Relaxed crystal structures

AlP (P42/mnm), relaxed in r2SCAN:
{"group": "P4_2/mnm", "cell": {"a": 6.643, "c": 3.898}, "sites": [["Al", "4g", 0.3279, 0.6721, 0], ["P", "4f", 0.3129, 0.3129, 0]]}

GaP2 (Cmc21), relaxed in r2SCAN:
{"group": "Cmc2_1", "cell": {"a": 3.647, "b": 26.077, "c": 5.329}, "sites": [["Ga", "4a", 0, 0.2879, 0], ["Ga", "4a", 0, 0.8664, 0.4827], ["P", "4a", 0, 0.7879, 0.2645], ["P", "4a", 0, 0.3638, 0.7591], ["P", "4a", 0, 0.4378, -0.0357], ["P", "4a", 0, 0.9402, 0.2301]]}

Ga2AlP3 (Pmma), relaxed in r2SCAN:
{"group": "Pmma", "cell": {"a": 11.654, "b": 3.853, "c": 5.48}, "sites": [["Ga", "4i", 0.0784, 0, 0.1415], ["P", "4j", 0.0835, 0.5, 0.4], ["P", "2e", 0.25, 0, 0.9175], ["Al", "2f", 0.25, 0.5, 0.669]]}

GaP (Cm), relaxed in r2SCAN:
{"group": "Cm", "cell": {"a": 13.734, "b": 3.86, "c": 6.385, "beta": 96.62}, "sites": [["Ga", "2a", 0.7858, 0, 0.949], ["Ga", "2a", 0.7111, 0, 0.589], ["Ga", "2a", 0.4265, 0, 0.3687], ["Ga", "2a", 0.0461, 0, 0.8967], ["P", "2a", 0.2084, 0, 0.0697], ["P", "2a", 0.2516, 0, 0.4074], ["P", "2a", 0.938, 0, 0.1556], ["P", "2a", 0.5427, 0, 0.6743]]}

GaAlP2 (Cm), relaxed in r2SCAN:
{"group": "Cm", "cell": {"a": 14.006, "b": 3.862, "c": 6.361, "beta": 96.88}, "sites": [["Ga", "2a", 0.4419, 0, 0.3467], ["Ga", "2a", 0.2735, 0, 0.4395], ["Al", "2a", 0.7831, 0, 0.9668], ["Al", "2a", 0.0595, 0, 0.8777], ["P", "2a", 0.2095, 0, 0.0815], ["P", "2a", 0.7209, 0, 0.6037], ["P", "2a", 0.9454, 0, 0.1207], ["P", "2a", 0.5644, 0, 0.6498]]}

GaAl2P3 (Amm2), relaxed in r2SCAN:
{"group": "Amm2", "cell": {"a": 7.508, "b": 3.868, "c": 17.433}, "sites": [["Ga", "4c", 0.1672, 0, 0], ["Al", "2a", 0, 0, 0.6642], ["Al", "2b", 0.5, 0, 0.6422], ["Al", "4c", 0.2772, 0, 0.3114], ["P", "4c", 0.2354, 0, 0.5738], ["P", "2a", 0, 0, 0.247], ["P", "2b", 0.5, 0, 0.2184], ["P", "4c", 0.3477, 0, 0.8868]]}

AlP (Iba2), relaxed in r2SCAN:
{"group": "Iba2", "cell": {"a": 23.492, "b": 6.796, "c": 6.346}, "sites": [["Al", "8c", 0.0477, 0.8484, 0], ["Al", "8c", 0.128, 0.342, 0.0051], ["Al", "8c", 0.209, 0.8378, 0.0039], ["P", "8c", 0.0474, 0.1803, 0.8737], ["P", "8c", 0.1273, 0.6692, 0.8783], ["P", "8c", 0.2092, 0.1687, 0.8792]]}
